Relaxed structures from a DFT study of LiNbO3 (R3c); LiNbO3-type structure, in shear on (01-12) along [0-111]

They can include metastable forms, forms that only their symmetry keeps from distorting, and reference structures, such as a clean host or a free molecule. Many lattices were held, and may come from another functional.

The crystal (LiNbO3), relaxed in r2SCAN with its shear strain held at 1.4% and its other strains free:
{"group": "Cc", "cell": {"a": 8.84, "b": 5.133, "c": 5.494, "beta": 122.07}, "sites": [["Li", "4a", 0.4674, 0.2503, 0.1521], ["Nb", "4a", 0.25, 0.2501, 0.5005], ["O", "4a", 0.0154, 0.1224, 0.3116], ["O", "4a", 0.2091, 0.428, 0.8123], ["O", "4a", 0.3371, 0.0564, 0.3105]]}

The crystal (LiNbO3), relaxed in r2SCAN with its shear strain held at 3.5% and its other strains free:
{"group": "Cc", "cell": {"a": 8.764, "b": 5.131, "c": 5.488, "beta": 121.13}, "sites": [["Li", "4a", 0.4667, 0.2508, 0.1505], ["Nb", "4a", 0.2495, 0.25, 0.5008], ["O", "4a", 0.0159, 0.1224, 0.3122], ["O", "4a", 0.2092, 0.4274, 0.8139], ["O", "4a", 0.3377, 0.0566, 0.3096]]}

The crystal (LiNbO3), relaxed in r2SCAN with its shear strain held at 7% and its other strains free:
{"group": "Cc", "cell": {"a": 8.653, "b": 5.123, "c": 5.472, "beta": 119.45}, "sites": [["Li", "4a", 0.4644, 0.2516, 0.1465], ["Nb", "4a", 0.2481, 0.2492, 0.501], ["O", "4a", 0.0174, 0.1215, 0.3136], ["O", "4a", 0.2097, 0.4265, 0.8168], ["O", "4a", 0.3394, 0.0563, 0.3091]]}

The crystal (LiNbO3), relaxed in r2SCAN with its shear strain held at 10.5% and its other strains free:
{"group": "Cc", "cell": {"a": 8.574, "b": 5.111, "c": 5.45, "beta": 117.61}, "sites": [["Li", "4a", 0.4614, 0.2519, 0.1414], ["Nb", "4a", 0.246, 0.2475, 0.5012], ["O", "4a", 0.0198, 0.12, 0.316], ["O", "4a", 0.2105, 0.4258, 0.8193], ["O", "4a", 0.3413, 0.0549, 0.309]]}

The crystal (LiNbO3), relaxed in r2SCAN with its shear strain held at 14% and its other strains free:
{"group": "Cc", "cell": {"a": 8.543, "b": 5.1, "c": 5.424, "beta": 115.58}, "sites": [["Li", "4a", 0.4592, 0.2522, 0.137], ["Nb", "4a", 0.2432, 0.2452, 0.5008], ["O", "4a", 0.0227, 0.1187, 0.3209], ["O", "4a", 0.2115, 0.4261, 0.8207], ["O", "4a", 0.3423, 0.0531, 0.3075]]}

The crystal (LiNbO3), relaxed in r2SCAN with its shear strain held at 17.5% and its other strains free:
{"group": "Cc", "cell": {"a": 8.625, "b": 5.084, "c": 5.39, "beta": 113.19}, "sites": [["Li", "4a", 0.4529, 0.2585, 0.129], ["Nb", "4a", 0.2396, 0.2402, 0.501], ["O", "4a", 0.028, 0.1151, 0.3305], ["O", "4a", 0.2161, 0.4289, 0.8225], ["O", "4a", 0.3424, 0.0507, 0.304]]}

The crystal (LiNbO3), relaxed in r2SCAN with its shear strain held at 15.75% and its other strains free:
{"group": "Cc", "cell": {"a": 8.569, "b": 5.093, "c": 5.407, "beta": 114.42}, "sites": [["Li", "4a", 0.456, 0.2554, 0.1329], ["Nb", "4a", 0.2415, 0.2429, 0.501], ["O", "4a", 0.0252, 0.1171, 0.325], ["O", "4a", 0.2136, 0.4271, 0.8219], ["O", "4a", 0.3426, 0.052, 0.3062]]}

The crystal (LiNbO3), relaxed in r2SCAN with its shear strain held at 21% and its other strains free:
{"group": "Cc", "cell": {"a": 9.17, "b": 5.089, "c": 5.324, "beta": 109.61}, "sites": [["Li", "4a", 0.0687, 0.2801, 0.8947], ["Nb", "4a", 0.2655, 0.2299, 0.4947], ["O", "4a", 0.1645, 0.0483, 0.7083], ["O", "4a", 0.2632, 0.4398, 0.1708], ["O", "4a", 0.4591, 0.1171, 0.6444]]}

The crystal (LiNbO3), relaxed in r2SCAN with its shear strain held at 19.25% and its other strains free:
{"group": "Cc", "cell": {"a": 8.885, "b": 5.084, "c": 5.351, "beta": 111.32}, "sites": [["Li", "4a", 0.0612, 0.2715, 0.8872], ["Nb", "4a", 0.2632, 0.2338, 0.4961], ["O", "4a", 0.1597, 0.0491, 0.7004], ["O", "4a", 0.272, 0.4345, 0.1716], ["O", "4a", 0.4649, 0.1146, 0.6577]]}

The crystal (LiNbO3), relaxed in r2SCAN with its shear strain held at 18.37% and its other strains free:
{"group": "Cc", "cell": {"a": 8.725, "b": 5.085, "c": 5.37, "beta": 112.32}, "sites": [["Li", "4a", 0.4453, 0.2649, 0.1197], ["Nb", "4a", 0.2385, 0.2372, 0.5028], ["O", "4a", 0.0313, 0.1149, 0.3352], ["O", "4a", 0.2219, 0.4311, 0.8264], ["O", "4a", 0.342, 0.0498, 0.3028]]}

The crystal (LiNbO3), relaxed in r2SCAN with its shear strain held at 17.94% and its other strains free:
{"group": "Cc", "cell": {"a": 8.666, "b": 5.085, "c": 5.379, "beta": 112.77}, "sites": [["Li", "4a", 0.4489, 0.2614, 0.124], ["Nb", "4a", 0.2392, 0.2389, 0.5019], ["O", "4a", 0.0296, 0.1151, 0.3324], ["O", "4a", 0.2189, 0.4296, 0.8249], ["O", "4a", 0.3424, 0.0503, 0.3038]]}

The crystal (LiNbO3), relaxed in r2SCAN with its shear strain held at 16.63% and its other strains free:
{"group": "Cc", "cell": {"a": 8.586, "b": 5.088, "c": 5.4, "beta": 113.84}, "sites": [["Li", "4a", 0.4551, 0.2561, 0.1316], ["Nb", "4a", 0.2406, 0.2418, 0.5008], ["O", "4a", 0.0264, 0.116, 0.3274], ["O", "4a", 0.2142, 0.4277, 0.8219], ["O", "4a", 0.3427, 0.0514, 0.3054]]}

The crystal (LiNbO3), relaxed in PBEsol with its shear strain held at 1.4% and its other strains free:
{"group": "Cc", "cell": {"a": 8.838, "b": 5.133, "c": 5.478, "beta": 122.17}, "sites": [["Li", "4a", 0.0321, 0.2502, 0.846], ["Nb", "4a", 0.2492, 0.2501, 0.4972], ["O", "4a", 0.1642, 0.0551, 0.6909], ["O", "4a", 0.2902, 0.4287, 0.189], ["O", "4a", 0.4852, 0.1244, 0.6899]]}

The crystal (LiNbO3), relaxed in PBEsol with its shear strain held at 3.5% and its other strains free:
{"group": "Cc", "cell": {"a": 8.76, "b": 5.13, "c": 5.471, "beta": 121.23}, "sites": [["Li", "4a", 0.4667, 0.251, 0.1514], ["Nb", "4a", 0.2504, 0.25, 0.5031], ["O", "4a", 0.0154, 0.1244, 0.3109], ["O", "4a", 0.21, 0.4279, 0.8132], ["O", "4a", 0.3366, 0.0554, 0.3084]]}

The crystal (LiNbO3), relaxed in PBEsol with its shear strain held at 7% and its other strains free:
{"group": "Cc", "cell": {"a": 8.643, "b": 5.122, "c": 5.458, "beta": 119.59}, "sites": [["Li", "4a", 0.4648, 0.2517, 0.1475], ["Nb", "4a", 0.2491, 0.2494, 0.5033], ["O", "4a", 0.0166, 0.1237, 0.3121], ["O", "4a", 0.2103, 0.4267, 0.8163], ["O", "4a", 0.3382, 0.0554, 0.3077]]}

The crystal (LiNbO3), relaxed in PBEsol with its shear strain held at 10.5% and its other strains free:
{"group": "Cc", "cell": {"a": 8.558, "b": 5.111, "c": 5.437, "beta": 117.78}, "sites": [["Li", "4a", 0.4621, 0.2524, 0.1427], ["Nb", "4a", 0.2471, 0.2479, 0.5034], ["O", "4a", 0.0187, 0.1227, 0.3143], ["O", "4a", 0.2111, 0.426, 0.8192], ["O", "4a", 0.34, 0.0542, 0.3074]]}

The crystal (LiNbO3), relaxed in PBEsol with its shear strain held at 14% and its other strains free:
{"group": "Cc", "cell": {"a": 8.517, "b": 5.1, "c": 5.411, "beta": 115.78}, "sites": [["Li", "4a", 0.4586, 0.2534, 0.1373], ["Nb", "4a", 0.2445, 0.2454, 0.5033], ["O", "4a", 0.0217, 0.121, 0.3187], ["O", "4a", 0.2126, 0.4264, 0.8213], ["O", "4a", 0.3416, 0.0524, 0.3066]]}

The crystal (LiNbO3), relaxed in PBEsol with its shear strain held at 17.5% and its other strains free:
{"group": "Cc", "cell": {"a": 8.603, "b": 5.085, "c": 5.373, "beta": 113.34}, "sites": [["Li", "4a", 0.451, 0.2594, 0.1266], ["Nb", "4a", 0.2407, 0.2403, 0.5037], ["O", "4a", 0.0273, 0.1183, 0.3283], ["O", "4a", 0.218, 0.4288, 0.8246], ["O", "4a", 0.342, 0.0502, 0.3037]]}

The crystal (LiNbO3), relaxed in PBEsol with its shear strain held at 21% and its other strains free:
{"group": "Cc", "cell": {"a": 9.187, "b": 5.084, "c": 5.309, "beta": 109.66}, "sites": [["Li", "4a", 0.0686, 0.2822, 0.8925], ["Nb", "4a", 0.2655, 0.2293, 0.4937], ["O", "4a", 0.1655, 0.0485, 0.7102], ["O", "4a", 0.262, 0.4414, 0.1722], ["O", "4a", 0.4595, 0.1189, 0.6444]]}

The crystal (LiNbO3), relaxed in PBEsol with its shear strain held at 15.75% and its other strains free:
{"group": "Cc", "cell": {"a": 8.528, "b": 5.093, "c": 5.395, "beta": 114.66}, "sites": [["Li", "4a", 0.4564, 0.2559, 0.1341], ["Nb", "4a", 0.2428, 0.2435, 0.5031], ["O", "4a", 0.0238, 0.1198, 0.3223], ["O", "4a", 0.214, 0.427, 0.8223], ["O", "4a", 0.3419, 0.0516, 0.3052]]}

The crystal (LiNbO3), relaxed in RPBE with its shear strain held at 1.4% and its other strains free:
{"group": "Cc", "cell": {"a": 9.044, "b": 5.247, "c": 5.607, "beta": 122.01}, "sites": [["Li", "4a", 0.4669, 0.2497, 0.152], ["Nb", "4a", 0.2482, 0.2499, 0.4963], ["O", "4a", 0.0179, 0.1299, 0.3132], ["O", "4a", 0.2129, 0.4342, 0.8137], ["O", "4a", 0.3332, 0.0554, 0.3119]]}

The crystal (LiNbO3), relaxed in RPBE with its shear strain held at 3.5% and its other strains free:
{"group": "Cc", "cell": {"a": 8.989, "b": 5.237, "c": 5.591, "beta": 120.92}, "sites": [["Li", "4a", 0.4652, 0.2491, 0.1499], ["Nb", "4a", 0.2466, 0.2489, 0.4963], ["O", "4a", 0.0192, 0.1285, 0.314], ["O", "4a", 0.2133, 0.4337, 0.8149], ["O", "4a", 0.3346, 0.055, 0.3119]]}

The crystal (LiNbO3), relaxed in RPBE with its shear strain held at 7% and its other strains free:
{"group": "Cc", "cell": {"a": 8.932, "b": 5.217, "c": 5.557, "beta": 118.93}, "sites": [["Li", "4a", 0.4622, 0.248, 0.1456], ["Nb", "4a", 0.2436, 0.2466, 0.4965], ["O", "4a", 0.0222, 0.1259, 0.3171], ["O", "4a", 0.2144, 0.4334, 0.8161], ["O", "4a", 0.3367, 0.0535, 0.3117]]}

The crystal (LiNbO3), relaxed in RPBE with its shear strain held at 8.75% and its other strains free:
{"group": "Cc", "cell": {"a": 8.929, "b": 5.208, "c": 5.537, "beta": 117.84}, "sites": [["Li", "4a", 0.4601, 0.2486, 0.1422], ["Nb", "4a", 0.242, 0.2451, 0.4968], ["O", "4a", 0.0241, 0.1249, 0.32], ["O", "4a", 0.2156, 0.4336, 0.817], ["O", "4a", 0.3373, 0.0527, 0.311]]}

The crystal (LiNbO3), relaxed in RPBE with its shear strain held at 11.37% and its other strains free:
{"group": "Cc", "cell": {"a": 9.328, "b": 5.199, "c": 5.452, "beta": 114.68}, "sites": [["Li", "4a", 0.0612, 0.2637, 0.8832], ["Nb", "4a", 0.2632, 0.2354, 0.4982], ["O", "4a", 0.1656, 0.0472, 0.6948], ["O", "4a", 0.267, 0.4416, 0.1756], ["O", "4a", 0.464, 0.1263, 0.6611]]}

The crystal (LiNbO3), relaxed in RPBE with its shear strain held at 10.94% and its other strains free:
{"group": "Cc", "cell": {"a": 9.011, "b": 5.195, "c": 5.501, "beta": 116.15}, "sites": [["Li", "4a", 0.0466, 0.2523, 0.8668], ["Nb", "4a", 0.2606, 0.2414, 0.502], ["O", "4a", 0.1625, 0.0505, 0.6904], ["O", "4a", 0.2799, 0.4354, 0.1807], ["O", "4a", 0.4714, 0.1231, 0.673]]}

The crystal (LiNbO3), relaxed in RPBE with its shear strain held at 10.5% and its other strains free:
{"group": "Cc", "cell": {"a": 8.975, "b": 5.197, "c": 5.512, "beta": 116.57}, "sites": [["Li", "4a", 0.4559, 0.2502, 0.1361], ["Nb", "4a", 0.24, 0.2425, 0.4975], ["O", "4a", 0.0273, 0.1234, 0.325], ["O", "4a", 0.2182, 0.4347, 0.8183], ["O", "4a", 0.3376, 0.051, 0.3102]]}
